Relaxed structures from a DFT study of the gas-phase reaction MoO2Br2 + cyclo[NHSiH2NHSiH2] → MoO(cyclo[NSiH2NHSiH2])(OH)Br2; second reactant: a molecular model of a silazane ring of two Si, surface modeled: silicon nitride

They can include metastable forms and fragments. Learned potentials proposed many of the starting structures.

A free molecule (2 Br, 6 H, 1 Mo, 2 N, 2 O and 2 Si atoms, singlet), relaxed in ωB97X-D3(BJ):
15
pbc="F F F"
Mo 0.815 0.673 1.394
Br -0.692 2.585 1.33
Br 2.832 -0.171 0.086
N -0.042 -0.184 -0.032
Si -1.651 -0.934 0.023
H -1.626 -2.236 0.731
H -2.685 -0.06 0.621
N -1.579 -0.978 -1.698
H -2.212 -1.32 -2.398
Si 0.037 -0.355 -1.788
H 1.041 -1.323 -2.272
H 0.208 0.948 -2.472
O 2.19 1.711 2.12
H 3.035 1.904 1.695
O 0.328 -0.26 2.66

The reactants' complex (2 Br, 6 H, 1 Mo, 2 N, 2 O and 2 Si atoms, singlet), relaxed in ωB97X-D3(BJ):
15
pbc="F F F"
Mo -0.646 -0.832 -1.702
Br -2.543 0.809 -1.478
Br -2.027 -2.079 -3.263
O 0.723 -0.522 -2.601
O -0.297 -1.969 -0.53
N 0.122 0.665 -0.237
H 0.072 1.565 -0.702
Si -0.738 0.569 1.343
H -1.804 -0.445 1.412
H -1.243 1.899 1.75
N 0.778 0.09 2.024
H 1.009 -0.309 2.916
Si 1.673 0.22 0.56
H 2.294 -1.012 0.041
H 2.626 1.352 0.468
